Relaxed structures: amorphous Co80Y12Mo8

A learned potential made each cell by melting and quenching, and DFT then relaxed it at 0 K.

A cell of the glass, with its volume free (80 Co, 8 Mo and 12 Y atoms), relaxed in r2SCAN:
100
Lattice="11.0366 0 0 0 11.0366 0 0 0 11.0366" pbc="T T T"
Co 6.768 4.113 0.04
Co 8.905 6.025 0.045
Co 5.478 1.68 0.433
Y 1.204 0.306 0.945
Co 7.809 2.043 0.862
Co 3.162 2.621 1.029
Co 2.043 4.995 0.988
Co 4.722 4.381 1.126
Co 10.741 4.72 1.241
Co 3.92 0.206 1.366
Co 10.131 2.36 1.403
Co 8.397 7.717 1.498
Y 0.444 7.905 1.464
Co 3.148 8.967 1.646
Co 8.486 4.133 1.737
Co 6.84 5.896 1.765
Mo 3.651 6.54 1.769
Y 6.088 9.075 1.787
Y 9.174 10.672 1.814
Co 6.502 0.686 2.342
Co 1.165 3.194 2.252
Co 6.418 3.371 2.562
Co 9.417 6.088 2.58
Co 4.628 2.019 2.801
Co 2.378 1.492 3.22
Co 3.352 3.951 3.163
Co 0.01 1.413 3.39
Co 10.122 3.823 3.523
Co 5.359 5.466 3.478
Co 1.11 10.089 3.476
Mo 8.418 1.924 3.554
Co 9.443 8.49 3.569
Co 7.386 7.352 3.685
Co 4.655 7.64 3.726
Y 1.188 5.747 3.819
Co 7.821 4.793 3.976
Co 2.447 8.199 3.955
Y 4.094 10.46 4.102
Co 7.403 10.376 4.199
Co 6.14 1.442 4.637
Co 1.303 3.158 4.814
Co 9.468 6.432 4.815
Mo 10.207 10.624 4.892
Co 3.697 2.179 5.031
Co 5.473 3.743 4.975
Co 0.19 8.206 4.992
Co 6.122 8.634 5.11
Co 3.26 4.638 5.417
Co 10.058 2.048 5.455
Co 6.828 6.188 5.617
Mo 1.435 0.84 5.651
Co 7.751 3.238 5.664
Co 4.559 6.451 5.726
Co 10.211 4.282 5.802
Co 8.105 0.761 5.976
Co 1.811 9.545 5.976
Co 2.146 7.007 6.236
Co 3.895 8.688 6.293
Y 8.498 8.712 6.484
Co 3.921 0.399 6.638
Co 6.017 10.435 6.611
Co 1.327 4.705 6.699
Co 10.882 6.605 6.67
Co 6.108 1.882 6.909
Co 8.605 5.489 6.942
Co 0.369 2.426 7.337
Co 5.797 7.844 7.386
Co 10.1 0.274 7.466
Co 0.08 8.956 7.463
Y 3.173 2.89 7.616
Mo 8.833 2.702 7.812
Y 5.868 4.604 7.776
Co 3.804 6.735 8.033
Mo 1.819 0.123 8.215
Co 7.706 0.327 8.24
Co 2.282 8.458 8.204
Mo 10.449 4.588 8.419
Co 7.586 7.018 8.449
Co 4.146 9.819 8.37
Co 1.635 6.075 8.555
Co 9.942 6.973 8.72
Co 5.336 0.911 8.844
Co 6.418 9.508 8.875
Co 8.036 4.948 9.236
Co 7.028 2.431 9.517
Co 0.08 10.535 9.602
Co 0.564 8.293 9.71
Mo 9.418 1.123 9.949
Co 4.563 3.172 10.032
Y 8.819 9.012 10.042
Co 3.37 0.964 10.077
Y 1.135 2.947 10.131
Co 3.321 5.097 10.051
Y 5.543 6.967 10.347
Co 0.329 5.909 10.45
Co 2.632 9.617 10.386
Co 7.084 0.141 10.625
Co 9.284 3.545 10.565
Co 2.596 7.307 10.562
Co 4.924 10.198 10.585

A cell of the glass, with its volume free (80 Co, 8 Mo and 12 Y atoms), relaxed in r2SCAN:
100
Lattice="11.0298 0 0 0 11.0298 0 0 0 11.0298" pbc="T T T"
Co 10.434 1.254 0.058
Co 10.805 9.75 0.124
Co 9.938 7.005 0.196
Mo 5.753 1.089 0.313
Y 9.69 4.152 0.277
Co 3.859 7.847 0.393
Co 1.175 7.541 0.496
Co 1.497 0.428 0.615
Y 2.918 4.864 0.642
Co 3.762 10.667 0.733
Co 8.165 10.957 0.741
Co 7.678 6.494 0.975
Co 3.223 1.929 1.105
Co 0.422 5.673 1.717
Co 6.169 8.226 1.745
Co 1.639 9.319 1.808
Co 5.308 6.015 1.885
Mo 9.163 1.965 2.032
Co 0.801 2.458 1.961
Co 4.964 3.406 2
Y 9.064 8.825 2.134
Co 10.787 0.036 2.155
Co 6.75 1.923 2.427
Co 7.539 4.303 2.373
Co 2.785 7.017 2.448
Co 4.162 9.151 2.397
Co 6.336 10.484 2.397
Co 9.372 6.014 2.558
Co 4.552 0.904 2.807
Co 2.323 0.18 2.991
Co 2.86 2.695 3.271
Co 10.146 3.865 3.319
Co 7.203 6.784 3.334
Co 0.573 7.378 3.255
Co 1.452 4.477 3.356
Co 8.387 0.238 3.505
Co 3.764 4.939 3.54
Co 4.766 7.276 3.864
Co 0.286 9.619 3.9
Co 5.979 4.89 4.019
Co 8.161 2.63 4.203
Co 5.108 2.744 4.245
Co 2.475 8.708 4.164
Co 9.389 7.603 4.393
Co 4.275 10.179 4.421
Co 8.37 5.12 4.51
Y 0.071 1.464 4.631
Co 10.754 5.679 4.714
Co 6.157 0.819 4.783
Y 6.9 9.179 5.019
Co 3.418 1.214 5.052
Mo 2.31 6.291 5.06
Co 3.539 3.689 5.695
Co 1.093 3.889 5.692
Co 6.429 6.54 5.675
Co 0.409 7.881 5.675
Co 9.816 9.59 5.704
Co 8.456 0.786 5.821
Co 9.726 3.867 5.995
Co 4.207 8.229 5.964
Y 6.836 3.419 6.4
Mo 4.464 5.834 6.558
Y 1.931 10.174 6.667
Co 4.73 10.406 6.66
Co 1.878 1.954 6.794
Y 8.779 6.694 6.783
Co 0.393 5.772 7.052
Co 6.57 0.389 7.226
Co 10.288 0.231 7.274
Co 2.347 7.284 7.303
Mo 4.247 1.769 7.374
Co 8.364 9.854 7.641
Co 8.379 1.497 8.087
Co 4.962 3.949 8.209
Co 6.538 5.774 8.188
Mo 6.483 8.297 8.154
Y 2.388 4.36 8.293
Y 10.737 2.719 8.431
Mo 4.153 8.658 8.489
Co 8.124 3.98 8.736
Y 10.818 8.296 8.713
Co 9.947 5.384 8.778
Co 6.234 2.023 9.002
Co 2.479 1.24 9.077
Co 4.397 6.224 9.112
Co 4.605 0.008 9.178
Co 0.589 0.083 9.233
Co 7.01 10.771 9.467
Co 2.32 7.033 9.56
Co 9.337 10.885 9.578
Co 8.139 6.449 9.71
Co 4.111 2.477 10.057
Co 0.636 5.656 10.141
Mo 2.375 9.582 10.13
Co 8.176 8.758 10.281
Co 8.19 1.88 10.421
Co 5.981 7.219 10.449
Co 1.488 2.591 10.627
Y 6.287 4.276 10.791
Co 5.672 9.533 10.878

A cell of the glass, with its volume free (80 Co, 8 Mo and 12 Y atoms), relaxed in r2SCAN:
100
Lattice="11.0487 0 0 0 11.0487 0 0 0 11.0487" pbc="T T T"
Co 8.751 9.396 0.02
Co 5.493 5.998 0.245
Co 4.938 10.876 0.344
Co 4.459 3.814 0.381
Co 10.578 7.975 0.48
Co 7.285 0.19 0.637
Co 1.07 1.043 0.828
Y 2.596 6.183 0.789
Co 9.146 5.524 0.937
Mo 6.292 8.595 0.865
Co 6.891 3.681 1.273
Co 3.541 8.999 1.3
Co 1.186 9.507 1.261
Co 10.011 11.04 1.252
Co 0.22 4.179 1.603
Co 8.595 7.728 1.842
Co 3.234 0.207 2.024
Co 5.556 1.788 2.017
Co 7.043 5.948 2.055
Co 8.174 1.527 2.303
Co 10.93 6.495 2.273
Co 5.011 4.581 2.406
Co 8.165 9.992 2.359
Co 10.67 2.008 2.547
Y 2.484 2.89 2.468
Co 8.904 3.84 2.498
Mo 4.834 7.179 2.477
Co 10.379 8.955 2.745
Mo 5.596 10.268 2.773
Co 1.144 11.047 3.119
Co 1.445 5.365 3.528
Co 6.852 8.171 3.527
Co 9.915 0.026 3.667
Y 1.933 8.089 3.665
Co 10.769 3.97 3.98
Co 3.576 5.633 4.047
Y 8.874 6.22 4.24
Co 3.48 10.223 4.189
Co 4.217 3.378 4.334
Co 4.962 1.111 4.425
Mo 7.453 0.367 4.463
Co 9.25 2.221 4.512
Y 6.854 3.39 4.462
Co 5.938 6.047 4.572
Co 8.58 9.224 4.606
Co 2.682 1.304 4.724
Co 4.677 8.042 4.688
Co 0.422 1.673 4.806
Co 10.723 8.87 5.102
Co 0.321 6.216 5.321
Co 5.619 9.992 5.425
Co 1.346 10.401 5.471
Co 6.87 8.02 5.897
Co 9.886 0.28 5.967
Co 9.72 3.888 6.124
Co 4.761 4.749 6.085
Co 2.711 6.506 6.129
Y 1.693 3.905 6.284
Co 3.277 8.874 6.281
Co 3.81 0.105 6.523
Co 4.214 2.439 6.503
Co 8.033 1.749 6.61
Co 9.266 7.766 6.578
Co 7.78 10.125 6.641
Co 4.889 6.984 6.772
Co 1.684 1.277 6.872
Co 0.92 7.794 6.87
Co 6 0.628 7.173
Co 10.528 2.039 7.366
Co 6.279 3.086 7.403
Y 7.32 5.75 7.43
Co 10.259 5.816 7.357
Co 10.287 9.617 7.384
Co 5.396 9.169 7.681
Co 8.537 3.38 8.245
Y 1.822 10.019 8.276
Co 3.209 7.517 8.38
Co 7.866 8.606 8.378
Co 3.28 1.79 8.538
Co 10.982 3.96 8.666
Y 4.11 4.806 8.8
Co 1.312 6.161 8.754
Y 8.914 0.26 8.952
Mo 10.169 7.812 9.079
Co 4.421 10.946 9.053
Co 5.654 7.332 9.285
Mo 0.995 1.655 9.388
Co 9.28 5.283 9.505
Co 6.427 9.825 9.739
Y 6.107 2.002 9.905
Co 7.07 4.675 10.12
Co 4.077 8.798 10.127
Co 1.624 8.145 10.212
Co 0.062 10.292 10.407
Mo 1.673 3.628 10.542
Mo 7.904 7.097 10.458
Co 0.103 5.716 10.687
Co 2.59 10.632 10.785
Co 3.441 1.781 10.949
Y 9.565 2.74 11.012

A cell of the glass, with its volume free (80 Co, 8 Mo and 12 Y atoms), relaxed in r2SCAN:
100
Lattice="11.0459 0 0 0 11.0459 0 0 0 11.0459" pbc="T T T"
Co 1.165 8.303 0.036
Co 7.149 10.616 0.141
Co 3.79 1.109 0.158
Co 10.542 3.104 0.499
Co 1.393 1.691 0.577
Co 8.399 2.014 0.567
Co 6.606 5.534 0.727
Co 2.65 10.347 0.706
Co 5.963 1.387 0.834
Co 8.751 4.568 0.843
Mo 0.061 6.209 0.816
Co 5.038 9.713 0.985
Co 2.492 6.129 1.142
Co 0.375 10.41 1.217
Co 4.702 7.005 1.263
Co 9.03 10.616 1.327
Y 4.075 3.486 1.644
Co 10.587 8.383 1.992
Co 10.458 1.303 2.059
Co 6.882 3.411 2.092
Y 7.815 7.785 2.173
Co 4.203 0.235 2.497
Co 1.903 0.771 2.649
Co 7.974 1.265 2.684
Co 9.265 3.301 2.749
Co 6.565 10.436 2.659
Co 5.721 5.7 2.796
Y 2.534 8.739 2.76
Co 9.782 5.794 3.035
Y 1.004 3.788 3.064
Co 5.284 8.331 3.06
Co 1.024 6.529 3.166
Co 3.531 6.027 3.323
Co 5.737 1.663 3.45
Co 9.066 10.326 3.488
Co 7.712 5.019 3.603
Co 0.344 10.321 3.736
Co 3.464 1.775 4.178
Co 5.402 4.006 4.305
Mo 10.061 8.175 4.342
Co 7.601 2.773 4.465
Co 7.529 8.899 4.579
Co 7.55 0.445 4.868
Co 2.364 10.738 4.858
Y 10.269 1.526 5.013
Mo 6.04 6.911 5.039
Co 9.438 4.172 5.137
Co 3.247 3.817 5.22
Co 2.205 5.882 5.206
Co 10.85 5.932 5.213
Y 5.124 10.134 5.184
Co 8.433 6.529 5.309
Co 3.663 7.734 5.251
Mo 1.2 8.217 5.522
Co 9.402 10.061 5.892
Co 0.992 4.062 6.023
Co 7.078 4.535 5.953
Y 5.551 2.086 6.423
Co 4.767 5.187 6.483
Co 0.507 10.296 6.603
Co 10.032 7.707 6.846
Y 2.109 1.648 6.912
Mo 7.46 8.614 6.919
Co 2.941 9.582 6.904
Co 8.28 2.636 6.958
Co 7.698 0.139 7.108
Co 4.934 7.817 7.25
Co 0.615 6.056 7.42
Co 2.942 6.297 7.411
Co 10.528 3.294 7.47
Mo 9.108 5.385 7.469
Co 6.736 6.247 7.561
Co 3.817 3.57 7.889
Co 9.879 0.984 7.963
Co 1.179 8.381 7.956
Co 9.966 9.613 8.234
Co 6.655 3.813 8.252
Co 1.716 4.28 8.474
Co 8.526 7.592 8.747
Co 3.316 8.184 8.779
Y 4.91 10.707 9.004
Co 7.284 1.433 9.241
Co 7.98 10.214 9.159
Co 10.709 7.34 9.287
Co 8.886 3.096 9.398
Co 0.34 2.395 9.462
Y 1.305 10.707 9.468
Co 5.036 2.445 9.615
Co 7.691 5.379 9.62
Co 2.714 2.532 9.745
Mo 10.54 4.893 9.66
Y 4.439 5.375 9.732
Co 1.803 6.429 9.686
Y 6.337 7.989 10.077
Co 9.774 0.684 10.319
Co 6.787 3.433 10.715
Mo 9.672 9.004 10.713
Co 3.458 8.274 10.946
Co 1.603 4.19 10.97
Co 8.908 6.741 10.985
